Relaxed crystal structures

Lu2Cr3O12 (R32), no spin, relaxed in r2SCAN+U:
{"group": "R32", "cell": {"a": 9.086, "c": 13.411}, "sites": [["Lu", "6c", 0, 0, 0.1975], ["Cr", "9d", 0.2782, 0, 0], ["O", "18f", 0.1396, 0.9295, 0.0909], ["O", "18f", 0.4589, 0.1572, 0.0402]]}

CrUO6 (Cccm), no spin, relaxed in r2SCAN+U:
{"group": "Cccm", "cell": {"a": 9.896, "b": 6.158, "c": 10.313}, "sites": [["U", "4e", 0.25, 0.25, 0], ["Cr", "4b", 0, 0.5, 0.25], ["O", "16m", 0.0953, 0.6533, 0.3419], ["O", "8l", 0.3157, 0.516, 0]]}

Y2Cr3O12 (P1), relaxed in r2SCAN+U:
{"group": "P1", "cell": {"a": 5.717, "b": 5.858, "c": 10.663, "alpha": 83.02, "beta": 89.48, "gamma": 118.82}, "sites": [["Y", "1a", 0, 0, 0], ["Y", "1a", 0.9883, 0.4567, 0.5026], ["Cr", "1a", 0.292, 0.5822, 0.0009], ["Cr", "1a", 0.6678, 0.8499, 0.3344], ["Cr", "1a", 0.3098, 0.0644, 0.6699], ["O", "1a", 0.2953, 0.3475, 0.0995], ["O", "1a", 0.0835, 0.4096, 0.902], ["O", "1a", 0.1703, 0.7419, 0.0714], ["O", "1a", 0.594, 0.7812, 0.9308], ["O", "1a", 0.7506, 0.8942, 0.1825], ["O", "1a", 0.2181, 1.0143, 0.8212], ["O", "1a", 0.7742, 0.1357, 0.3831], ["O", "1a", 0.3422, 0.6791, 0.3594], ["O", "1a", 0.8012, 0.6894, 0.4124], ["O", "1a", 0.2071, 0.7809, 0.6197], ["O", "1a", 0.636, 0.2373, 0.6475], ["O", "1a", 0.1773, 0.2251, 0.5912]]}

Lu2Cr3O12 (P1), relaxed in r2SCAN+U:
{"group": "P1", "cell": {"a": 5.611, "b": 5.756, "c": 10.532, "alpha": 83.06, "beta": 89.47, "gamma": 118.8}, "sites": [["Lu", "1a", 0, 0, 0], ["Lu", "1a", 0.9863, 0.4566, 0.5021], ["Cr", "1a", 0.2915, 0.581, 0.0007], ["Cr", "1a", 0.6661, 0.8515, 0.3338], ["Cr", "1a", 0.3076, 0.0626, 0.6696], ["O", "1a", 0.2963, 0.3425, 0.1001], ["O", "1a", 0.0777, 0.4043, 0.9013], ["O", "1a", 0.167, 0.7433, 0.0724], ["O", "1a", 0.5992, 0.7835, 0.9293], ["O", "1a", 0.7513, 0.8958, 0.1801], ["O", "1a", 0.2137, 0.0113, 0.8228], ["O", "1a", 0.7688, 0.1424, 0.3824], ["O", "1a", 0.3346, 0.6725, 0.3589], ["O", "1a", 0.8061, 0.6934, 0.4138], ["O", "1a", 0.2094, 0.7744, 0.6192], ["O", "1a", 0.6396, 0.2442, 0.647], ["O", "1a", 0.1679, 0.2205, 0.5893]]}
